Relaxed crystal structures

OsO2 (Pbcn), relaxed in r2SCAN:
{"group": "Pbcn", "cell": {"a": 4.77, "b": 5.606, "c": 4.639}, "sites": [["Os", "4c", 0, 0.1176, 0.25], ["O", "8d", 0.2427, 0.3651, 0.0817]]}

Pd2B (Pbcn), relaxed in r2SCAN:
{"group": "Pbcn", "cell": {"a": 4.747, "b": 5.981, "c": 5.37}, "sites": [["Pd", "8d", 0.2546, 0.1144, 0.0789], ["B", "4c", 0, 0.3613, 0.25]]}

IrO2 (Pbcn), relaxed in PBEsol:
{"group": "Pbcn", "cell": {"a": 4.239, "b": 5.602, "c": 5.25}, "sites": [["Ir", "4c", 0, 0.1416, 0.25], ["O", "8d", 0.2616, 0.3865, 0.0798]]}

MoO2 (Pbcn), relaxed in PBEsol:
{"group": "Pbcn", "cell": {"a": 4.804, "b": 5.649, "c": 4.717}, "sites": [["Mo", "4c", 0, 0.1077, 0.25], ["O", "8d", 0.253, 0.3556, 0.0978]]}

Ca2N (Pbcn), relaxed in r2SCAN:
{"group": "Pbcn", "cell": {"a": 5.89, "b": 6.956, "c": 6.136}, "sites": [["Ca", "8d", 0.2702, 0.1227, 0.0827], ["N", "4c", 0, 0.3644, 0.25]]}

Ti2O (Pbcn), relaxed in r2SCAN:
{"group": "Pbcn", "cell": {"a": 4.763, "b": 5.991, "c": 5.068}, "sites": [["Ti", "8d", 0.2382, 0.1249, 0.0816], ["O", "4c", 0, 0.383, 0.25]]}
